Relaxed structures: SiP2

In a sheet of SiP2, one P atom in 32 (site 2 of 4) was replaced by S, Ge or Se. All runs used one cell of 48 atoms, in which the atoms and the in-plane lattice relaxed.

A sheet of SiP2, relaxed in r2SCAN:
48
Lattice="10.2742 6.8829 0 -10.2742 6.8829 0 0 0 18.6877" pbc="T T F"
P -2.989 2.581 6.558
P -2.989 6.023 6.558
P 7.285 6.023 6.558
P -2.989 9.464 6.558
P -4.174 4.302 7.405
P 6.1 4.302 7.405
P -4.174 7.743 7.405
P 6.1 7.743 7.405
P 0.05 0.86 7.459
P 0.05 4.302 7.459
P 0.05 7.743 7.459
P 0.05 11.185 7.459
Si -1.263 2.581 8.033
Si -1.263 6.023 8.033
Si -1.263 9.464 8.033
Si -1.263 12.905 8.033
P 3.012 2.581 8.567
P -7.262 6.023 8.567
P 3.012 6.023 8.567
P 3.012 9.464 8.567
Si 1.647 4.302 9.061
Si -8.627 7.743 9.061
Si 1.647 7.743 9.061
Si 1.647 11.185 9.061
Si -3.49 4.302 9.627
Si -3.49 7.743 9.627
Si 6.784 7.743 9.627
Si -3.49 11.185 9.627
P -2.125 2.581 10.12
P -2.125 6.023 10.12
P 8.149 6.023 10.12
P -2.125 9.464 10.12
Si -6.4 6.023 10.655
Si 3.874 6.023 10.655
Si -6.4 9.464 10.655
Si 3.874 9.464 10.655
P -5.087 4.302 11.229
P 5.187 4.302 11.229
P -5.087 7.743 11.229
P 5.187 7.743 11.229
P 0.963 0.86 11.282
P 0.963 4.302 11.282
P 0.963 7.743 11.282
P 0.963 11.185 11.282
P 2.148 2.581 12.129
P -8.126 6.023 12.129
P 2.148 6.023 12.129
P 2.148 9.464 12.129

A sheet of SiP2, relaxed in PBEsol:
48
Lattice="9.863 6.8423 0 -9.863 6.8423 0 0 0 18.6877" pbc="T T F"
P -2.981 2.566 6.569
P -2.981 5.987 6.569
P 6.882 5.987 6.569
P -2.981 9.408 6.569
P 0.114 0.855 7.335
P 0.114 4.276 7.335
P 0.114 7.698 7.335
P 0.114 11.119 7.335
P -4.135 4.276 7.478
P 5.728 4.276 7.478
P -4.135 7.698 7.478
P 5.728 7.698 7.478
Si -1.195 2.566 7.963
Si -1.195 5.987 7.963
Si -1.195 9.408 7.963
Si -1.195 12.829 7.963
P 3.015 2.566 8.589
P -6.848 5.987 8.589
P 3.015 5.987 8.589
P 3.015 9.408 8.589
Si 1.614 4.276 9.031
Si -8.249 7.698 9.031
Si 1.614 7.698 9.031
Si 1.614 11.119 9.031
Si -3.317 4.276 9.657
Si -3.317 7.698 9.657
Si 6.546 7.698 9.657
Si -3.317 11.119 9.657
P -1.916 2.566 10.098
P -1.916 5.987 10.098
P 7.947 5.987 10.098
P -1.916 9.408 10.098
Si -6.126 5.987 10.725
Si 3.737 5.987 10.725
Si -6.126 9.408 10.725
Si 3.737 9.408 10.725
P 0.796 0.855 11.21
P 0.796 4.276 11.21
P 0.796 7.698 11.21
P 0.796 11.119 11.21
P -4.818 4.276 11.353
P 5.045 4.276 11.353
P -4.818 7.698 11.353
P 5.045 7.698 11.353
P 1.95 2.566 12.119
P -7.913 5.987 12.119
P 1.95 5.987 12.119
P 1.95 9.408 12.119

A sheet of SiP2, relaxed in HSE06:
48
Lattice="10.2619 6.863 0 -10.2619 6.863 0 0 0 18.6877" pbc="T T F"
P -2.985 2.574 6.569
P -2.985 6.005 6.569
P 7.277 6.005 6.569
P -2.985 9.437 6.569
P -4.166 4.289 7.412
P 6.095 4.289 7.412
P -4.166 7.721 7.412
P 6.095 7.721 7.412
P 0.049 0.858 7.464
P 0.049 4.289 7.464
P 0.049 7.721 7.464
P 0.049 11.152 7.464
Si -1.265 2.574 8.043
Si -1.265 6.005 8.043
Si -1.265 9.437 8.043
Si -1.265 12.868 8.043
P 3.008 2.574 8.562
P -7.254 6.005 8.562
P 3.008 6.005 8.562
P 3.008 9.437 8.562
Si 1.645 4.289 9.064
Si -8.617 7.721 9.064
Si 1.645 7.721 9.064
Si 1.645 11.152 9.064
Si -3.486 4.289 9.623
Si -3.486 7.721 9.623
Si 6.776 7.721 9.623
Si -3.486 11.152 9.623
P -2.123 2.574 10.126
P -2.123 6.005 10.126
P 8.139 6.005 10.126
P -2.123 9.437 10.126
Si -6.395 6.005 10.645
Si 3.866 6.005 10.645
Si -6.395 9.437 10.645
Si 3.866 9.437 10.645
P -5.081 4.289 11.224
P 5.18 4.289 11.224
P -5.081 7.721 11.224
P 5.18 7.721 11.224
P 0.964 0.858 11.276
P 0.964 4.289 11.276
P 0.964 7.721 11.276
P 0.964 11.152 11.276
P 2.146 2.574 12.118
P -8.115 6.005 12.118
P 2.146 6.005 12.118
P 2.146 9.437 12.118

A sheet of SiP2, relaxed in HISS:
48
Lattice="10.2475 6.8416 0 -10.2475 6.8416 0 0 0 18.6877" pbc="T T F"
P -2.98 2.566 6.586
P -2.98 5.986 6.586
P 7.268 5.986 6.586
P -2.98 9.407 6.586
P -4.146 4.276 7.42
P 6.101 4.276 7.42
P -4.146 7.697 7.42
P 6.101 7.697 7.42
P 0.044 0.855 7.486
P 0.044 4.276 7.486
P 0.044 7.697 7.486
P 0.044 11.118 7.486
Si -1.263 2.566 8.044
Si -1.263 5.986 8.044
Si -1.263 9.407 8.044
Si -1.263 12.828 8.044
P 2.994 2.566 8.576
P -7.253 5.986 8.576
P 2.994 5.986 8.576
P 2.994 9.407 8.576
Si 1.643 4.276 9.066
Si -8.605 7.697 9.066
Si 1.643 7.697 9.066
Si 1.643 11.118 9.066
Si -3.481 4.276 9.621
Si -3.481 7.697 9.621
Si 6.766 7.697 9.621
Si -3.481 11.118 9.621
P -2.129 2.566 10.112
P -2.129 5.986 10.112
P 8.118 5.986 10.112
P -2.129 9.407 10.112
Si -6.387 5.986 10.644
Si 3.861 5.986 10.644
Si -6.387 9.407 10.644
Si 3.861 9.407 10.644
P -5.079 4.276 11.201
P 5.168 4.276 11.201
P -5.079 7.697 11.201
P 5.168 7.697 11.201
P 0.977 0.855 11.268
P 0.977 4.276 11.268
P 0.977 7.697 11.268
P 0.977 11.118 11.268
P 2.144 2.566 12.101
P -8.103 5.986 12.101
P 2.144 5.986 12.101
P 2.144 9.407 12.101

S substituting for P (site 2 of 4) in a sheet of SiP2, 1 in 32, relaxed in r2SCAN:
48
Lattice="10.1798 6.9398 0 -10.1798 6.9398 0 0 0 18.6877" pbc="T T F"
P -2.963 6.066 6.545
P 7.217 6.079 6.545
P -2.953 9.542 6.532
P -2.972 2.602 6.55
P -4.14 4.339 7.403
P 6.053 4.331 7.387
P -4.127 7.814 7.387
P 0.082 7.805 7.429
P 6.04 7.806 7.403
P 0.082 11.279 7.429
P 0.074 0.878 7.453
P 0.074 4.327 7.453
Si -1.248 2.602 8.026
Si -1.228 6.081 8.012
Si -1.22 9.542 7.994
Si -1.228 13.004 8.012
P -7.179 6.078 8.572
P 3.001 6.067 8.572
P 2.998 9.542 8.571
S 2.843 2.602 8.742
Si 1.577 4.446 9.122
Si -8.603 7.699 9.122
Si 1.645 7.81 9.063
Si 1.645 11.275 9.063
Si -3.447 4.342 9.621
Si -3.433 7.817 9.599
Si 6.733 7.803 9.621
Si -3.433 11.268 9.599
P -2.092 2.602 10.111
P -2.089 6.077 10.1
P 8.091 6.068 10.1
P -2.072 9.542 10.089
Si -6.34 6.059 10.667
Si 3.84 6.086 10.667
Si 3.838 9.542 10.664
Si -6.352 9.542 10.769
P -5.028 4.333 11.231
P 5.142 4.339 11.197
P -5.038 7.806 11.197
P 5.151 7.812 11.231
P 0.931 0.827 11.316
P 0.931 4.377 11.316
P 0.95 7.815 11.266
P 0.95 11.27 11.266
P 2.054 2.602 12.137
P -8.069 6.05 12.123
P 2.111 6.094 12.123
P 2.099 9.542 12.108

S substituting for P (site 2 of 4) in a sheet of SiP2, 1 in 32, relaxed in PBEsol:
48
Lattice="9.7809 6.8981 0 -9.7809 6.8981 0 0 0 18.6877" pbc="T T F"
P -2.931 9.485 6.542
P -2.982 2.587 6.567
P -2.955 6.03 6.563
P 6.825 6.042 6.563
P 0.127 0.875 7.333
P 0.127 4.298 7.333
P 0.147 7.756 7.312
P 0.147 11.214 7.312
P -4.108 4.319 7.484
P 5.704 4.298 7.458
P -4.077 7.774 7.458
P 5.673 7.753 7.484
Si -1.146 9.485 7.931
Si -1.193 2.587 7.959
Si -1.161 6.045 7.952
Si -1.161 12.925 7.952
P -6.769 6.045 8.586
P 3.012 6.027 8.586
P 3.003 9.485 8.592
S 2.816 2.587 8.76
Si 1.619 7.754 9.029
Si 1.619 11.216 9.029
Si 1.533 4.43 9.084
Si -8.248 7.642 9.084
Si -3.259 7.77 9.627
Si -3.259 11.2 9.627
Si -3.279 4.32 9.655
Si 6.501 7.752 9.655
P -1.893 2.587 10.093
P -1.884 6.041 10.088
P 7.897 6.031 10.088
P -1.863 9.485 10.072
Si -6.07 6.024 10.728
Si 3.711 6.048 10.728
Si 3.704 9.485 10.731
Si -6.098 9.485 10.826
P 0.763 0.823 11.241
P 0.763 4.351 11.241
P 0.794 7.762 11.189
P 0.794 11.208 11.189
P 5.006 4.308 11.313
P -4.775 7.764 11.313
P -4.769 4.307 11.354
P 5.012 7.765 11.354
P 1.858 2.587 12.124
P -7.856 6.017 12.111
P 1.925 6.055 12.111
P 1.907 9.485 12.097

S substituting for P (site 2 of 4) in a sheet of SiP2, 1 in 32, relaxed in HSE06:
48
Lattice="10.1627 6.9186 0 -10.1627 6.9186 0 0 0 18.6877" pbc="T T F"
P -2.945 9.513 6.54
P -2.965 2.594 6.56
P -2.955 6.047 6.554
P 7.208 6.061 6.554
P -4.131 4.326 7.409
P 6.046 4.319 7.391
P -4.117 7.789 7.391
P 0.083 7.781 7.433
P 6.032 7.782 7.409
P 0.083 11.245 7.433
P 0.075 0.875 7.458
P 0.075 4.313 7.458
Si -1.247 2.594 8.035
Si -1.227 6.062 8.021
Si -1.219 9.513 8.003
Si -1.227 12.964 8.021
P 3 6.049 8.566
P -7.163 6.059 8.566
P 2.993 9.513 8.566
S 2.83 2.594 8.746
Si 1.575 4.436 9.128
Si -8.588 7.672 9.128
Si 1.643 7.784 9.067
Si 1.643 11.242 9.067
Si -3.441 4.329 9.617
Si -3.427 7.792 9.594
Si 6.722 7.779 9.617
Si -3.427 11.234 9.594
P -2.087 2.594 10.117
P 8.079 6.049 10.106
P -2.084 6.058 10.106
P -2.067 9.513 10.094
Si -6.332 6.039 10.657
Si 3.831 6.068 10.657
Si 3.827 9.513 10.654
Si -6.349 9.513 10.758
P -5.021 4.319 11.226
P 5.132 4.325 11.191
P -5.031 7.783 11.191
P 5.142 7.789 11.226
P 0.927 0.824 11.311
P 0.927 4.365 11.311
P 0.947 7.789 11.258
P 0.947 11.238 11.258
P 2.048 2.594 12.13
P -8.054 6.031 12.114
P 2.109 6.077 12.114
P 2.094 9.513 12.097

Ge substituting for P (site 2 of 4) in a sheet of SiP2, 1 in 32, spin-polarized, relaxed in r2SCAN:
48
Lattice="10.1251 6.9197 0 -10.1251 6.9197 0 0 0 18.6877" pbc="T T F"
P -2.982 2.595 6.561
P 7.062 6.031 6.584
P -3.063 6.079 6.584
P -3.06 9.515 6.619
P 0.038 0.834 7.369
P 0.038 4.356 7.369
P 0.038 7.793 7.427
P 0.038 11.236 7.427
P -4.161 4.306 7.45
P 5.923 4.303 7.531
P -4.202 7.806 7.531
P 5.964 7.804 7.45
Si -1.215 2.595 7.985
Si -1.275 6.063 7.989
Si -1.266 9.515 8.031
Si -1.275 12.966 7.989
Ge 3.147 2.595 8.476
P -7.094 5.983 8.563
P 3.031 6.127 8.563
P 2.982 9.515 8.579
Si 1.674 4.392 8.933
Si -8.451 7.717 8.933
Si 1.623 7.801 9.053
Si 1.623 11.229 9.053
Si -3.417 4.313 9.652
Si -3.423 7.774 9.724
Si 6.709 7.796 9.652
Si -3.423 11.255 9.724
P -2.03 2.595 10.096
P -2.044 6.04 10.108
P 8.081 6.069 10.108
P -2.056 9.515 10.147
Si -6.288 6.048 10.684
Si 3.837 6.062 10.684
Si -6.196 9.515 10.723
Si 3.82 9.515 10.677
P 0.958 0.857 11.148
P 0.958 4.333 11.148
P -4.993 4.312 11.272
P 0.902 7.788 11.261
P 5.133 7.797 11.272
P 0.902 11.241 11.261
P 5.157 4.367 11.363
P -4.968 7.742 11.363
P 2.102 2.595 12.058
P 2.068 6.043 12.1
P -8.057 6.067 12.1
P 2.077 9.515 12.128

Ge substituting for P (site 2 of 4) in a sheet of SiP2, 1 in 32, spin-polarized, relaxed in PBEsol:
48
Lattice="9.5984 6.886 0 -9.5984 6.886 0 0 0 18.6877" pbc="T T F"
P -2.958 2.582 6.572
P -3.047 6.038 6.594
P 6.551 6.012 6.594
P -3.055 9.468 6.628
P 0.12 0.828 7.238
P 0.12 4.337 7.238
P 0.107 7.754 7.28
P 0.107 11.183 7.28
P -4.091 4.282 7.54
P 5.507 7.768 7.54
P 5.453 4.277 7.628
P -4.145 7.773 7.628
Si -1.121 2.582 7.897
Si -1.194 6.031 7.905
Si -1.189 9.468 7.94
Si -1.194 12.906 7.905
Ge 3.214 2.582 8.411
P -6.571 5.967 8.613
P 3.027 6.084 8.613
P 2.978 9.468 8.615
Si 1.663 4.33 8.905
Si -7.935 7.721 8.905
Si 1.579 7.759 9.009
Si 1.579 11.177 9.009
Si -3.197 4.291 9.693
Si 6.402 7.76 9.693
Si -3.22 7.739 9.771
Si -3.22 11.198 9.771
P -1.769 2.582 10.061
P -1.796 6.018 10.073
P 7.802 6.032 10.073
P -1.81 9.468 10.106
Si -5.94 6.021 10.786
Si 3.659 6.029 10.786
Si -5.895 9.468 10.761
Si 3.642 9.468 10.771
P 0.772 0.859 11.06
P 0.772 4.305 11.06
P 0.704 7.746 11.167
P 0.704 11.19 11.167
P -4.652 4.29 11.423
P 4.947 7.76 11.423
P 4.942 4.325 11.504
P -4.656 7.726 11.504
P 1.853 2.582 12.059
P -7.779 6.038 12.097
P 1.819 6.013 12.097
P 1.825 9.468 12.116

Ge substituting for P (site 2 of 4) in a sheet of SiP2, 1 in 32, spin-polarized, relaxed in HSE06:
48
Lattice="10.1288 6.898 0 -10.1288 6.898 0 0 0 18.6877" pbc="T T F"
P -2.982 2.587 6.571
P 7.066 6.008 6.595
P -3.062 6.064 6.595
P -3.049 9.485 6.632
P 0.03 0.831 7.374
P 0.03 4.343 7.374
P 0.039 7.768 7.436
P 0.039 11.202 7.436
P -4.159 4.294 7.454
P 5.933 4.289 7.536
P -4.195 7.783 7.536
P 5.97 7.778 7.454
Si -1.223 2.587 7.996
Si -1.28 6.045 7.999
Si 8.849 6.026 7.999
Si -1.266 9.485 8.045
Ge 3.119 2.587 8.491
P -7.1 5.964 8.554
P 3.029 6.107 8.554
P 2.981 9.485 8.569
Si 1.657 4.392 8.943
Si -8.471 7.68 8.943
Si 1.624 7.776 9.058
Si 1.624 11.193 9.058
Si -3.419 4.301 9.645
Si 6.71 7.77 9.645
Si -3.418 7.75 9.718
Si -3.418 11.22 9.718
P -2.036 2.587 10.103
P -2.043 6.019 10.114
P 8.085 6.052 10.114
P -2.053 9.485 10.156
Si -6.294 6.031 10.669
Si 3.835 6.041 10.669
Si -6.182 9.485 10.719
Si 3.818 9.485 10.661
P 0.956 0.851 11.148
P 0.956 4.322 11.148
P -4.997 4.3 11.26
P 0.911 7.763 11.257
P 5.131 7.772 11.26
P 0.911 11.206 11.257
P 5.165 4.359 11.356
P -4.964 7.712 11.356
P 2.108 2.587 12.033
P -8.053 6.048 12.089
P 2.076 6.024 12.089
P 2.084 9.485 12.115

Ge substituting for P (site 2 of 4) in a sheet of SiP2, 1 in 32, spin-polarized, relaxed in HISS:
48
Lattice="10.1989 6.8756 0 -10.1989 6.8756 0 0 0 18.6877" pbc="T T F"
P -2.984 2.578 6.589
P -3.05 6.044 6.608
P 7.149 5.989 6.608
P -3.033 9.454 6.644
P 0.011 0.829 7.42
P -4.15 4.285 7.447
P 0.011 4.328 7.42
P 6.049 7.747 7.447
P 6.02 4.279 7.517
P 0.028 7.742 7.48
P -4.179 7.753 7.517
P 0.028 11.166 7.48
Si -1.242 2.578 8.017
Si -1.29 6.027 8.016
Si 8.909 6.006 8.016
Si -1.271 9.454 8.06
Ge 3.057 2.578 8.548
P -7.185 5.951 8.559
P 3.014 6.081 8.559
P 2.975 9.454 8.572
Si 1.636 4.392 8.967
Si -8.563 7.641 8.967
Si 1.632 7.752 9.064
Si 1.632 11.156 9.064
Si -3.449 4.29 9.635
Si 6.75 7.742 9.635
Si -3.443 7.725 9.698
Si -3.443 11.183 9.698
P -2.085 2.578 10.098
P -2.086 6.001 10.108
P 8.112 6.032 10.108
P -2.094 9.454 10.146
Si -6.342 6.013 10.648
Si 3.857 6.019 10.648
Si 3.843 9.454 10.64
Si -6.22 9.454 10.712
P 0.986 0.845 11.171
P -5.05 4.288 11.211
P 0.986 4.312 11.171
P 5.149 7.745 11.211
P 5.192 4.347 11.304
P -5.007 7.685 11.304
P 0.958 7.738 11.26
P 0.958 11.17 11.26
P 2.142 2.578 12.015
P -8.082 6.025 12.074
P 2.117 6.007 12.074
P 2.125 9.454 12.096

Se substituting for P (site 2 of 4) in a sheet of SiP2, 1 in 32, relaxed in r2SCAN:
48
Lattice="10.222 6.9553 0 -10.222 6.9553 0 0 0 18.6877" pbc="T T F"
P -2.978 2.608 6.556
P -2.982 6.085 6.553
P 7.24 6.086 6.553
P -2.973 9.563 6.553
P 0.047 0.867 7.45
P -4.147 4.346 7.407
P 0.047 4.349 7.45
P 6.08 4.341 7.407
P -4.142 7.831 7.407
P 0.066 7.826 7.447
P 6.075 7.826 7.407
P 0.066 11.301 7.447
Si -1.255 2.608 8.034
Si -1.25 6.099 8.018
Si -1.236 9.563 8.013
Si -1.25 13.028 8.018
Se 2.949 2.608 8.585
P -7.218 6.065 8.564
P 3.004 6.107 8.564
P 2.994 9.563 8.567
Si 1.568 4.493 9.098
Si -8.654 7.679 9.098
Si 1.642 7.838 9.071
Si 1.642 11.289 9.071
Si -3.461 4.35 9.625
Si -3.445 7.83 9.618
Si 6.761 7.822 9.625
Si -3.445 11.297 9.618
P -2.107 2.608 10.118
P -2.103 6.086 10.109
P 8.119 6.086 10.109
P -2.09 9.563 10.108
Si -6.367 6.072 10.66
Si 3.855 6.1 10.66
Si 3.85 9.563 10.655
Si -6.335 9.563 10.78
P -5.058 4.34 11.221
P 5.172 4.366 11.218
P -5.05 7.806 11.218
P 5.164 7.832 11.221
P 0.953 0.828 11.299
P 0.953 4.389 11.299
P 0.963 7.835 11.277
P 0.963 11.292 11.277
P 2.079 2.608 12.105
P -8.095 6.068 12.117
P 2.127 6.103 12.117
P 2.119 9.563 12.111

Se substituting for P (site 2 of 4) in a sheet of SiP2, 1 in 32, relaxed in PBEsol:
48
Lattice="9.8265 6.9129 0 -9.8265 6.9129 0 0 0 18.6877" pbc="T T F"
P -2.986 2.592 6.572
P -2.973 6.048 6.571
P 6.853 6.05 6.571
P -2.957 9.505 6.565
P 0.1 0.865 7.329
P 0.1 4.319 7.329
P 0.129 7.777 7.33
P 0.129 11.234 7.33
P -4.114 4.325 7.486
P 5.734 4.313 7.48
P -4.092 7.785 7.48
P 5.713 7.773 7.486
Si -1.199 2.592 7.967
Si -1.183 6.062 7.959
Si -1.166 9.505 7.951
Si -1.183 12.948 7.959
Se 2.93 2.592 8.606
P -6.813 6.032 8.577
P 3.013 6.066 8.577
P 2.998 9.505 8.586
Si 1.615 7.782 9.035
Si 1.615 11.229 9.035
Si 1.524 4.477 9.061
Si -8.302 7.621 9.061
Si -3.272 7.782 9.648
Si -3.272 11.229 9.648
Si -3.293 4.328 9.658
Si 6.533 7.77 9.658
P -1.909 2.592 10.1
P -1.898 6.049 10.097
P 7.928 6.049 10.097
P -1.883 9.505 10.092
Si -6.1 6.036 10.719
Si 3.726 6.061 10.719
Si 3.717 9.505 10.72
Si -6.081 9.505 10.837
P 0.785 0.824 11.228
P 0.785 4.361 11.228
P 0.807 7.781 11.2
P 0.807 11.229 11.2
P -4.801 4.314 11.342
P 5.037 4.337 11.333
P -4.79 7.761 11.333
P 5.025 7.784 11.342
P 1.887 2.592 12.093
P -7.884 6.034 12.106
P 1.943 6.064 12.106
P 1.928 9.505 12.099

Se substituting for P (site 2 of 4) in a sheet of SiP2, 1 in 32, relaxed in HSE06:
48
Lattice="10.2038 6.9339 0 -10.2038 6.9339 0 0 0 18.6877" pbc="T T F"
P -2.969 2.6 6.565
P -2.974 6.066 6.562
P 7.229 6.068 6.562
P -2.965 9.534 6.561
P -4.138 4.333 7.413
P 6.07 4.328 7.412
P -4.133 7.807 7.412
P 0.067 7.802 7.45
P 6.066 7.802 7.413
P 0.067 11.267 7.45
P 0.049 0.865 7.455
P 0.049 4.336 7.455
Si -1.253 2.6 8.043
Si -1.249 6.08 8.027
Si -1.235 9.534 8.022
Si -1.249 12.988 8.027
Se 2.935 2.6 8.59
P -7.201 6.046 8.558
P 3.003 6.089 8.558
P 2.988 9.534 8.562
Si 1.567 4.483 9.104
Si -8.637 7.651 9.104
Si 1.641 7.812 9.075
Si 1.641 11.257 9.075
Si -3.454 4.336 9.621
Si -3.439 7.806 9.614
Si 6.749 7.798 9.621
Si -3.439 11.262 9.614
P -2.102 2.6 10.123
P -2.097 6.067 10.115
P 8.106 6.067 10.115
P -2.084 9.534 10.113
Si -6.359 6.052 10.65
Si 3.845 6.082 10.65
Si 3.838 9.534 10.645
Si -6.332 9.534 10.769
P -5.05 4.326 11.216
P 5.161 4.352 11.212
P -5.042 7.782 11.212
P 5.154 7.809 11.216
P 0.949 0.824 11.295
P 0.949 4.377 11.295
P 0.961 7.809 11.27
P 0.961 11.26 11.27
P 2.071 2.6 12.098
P -8.079 6.048 12.108
P 2.125 6.086 12.108
P 2.114 9.534 12.1
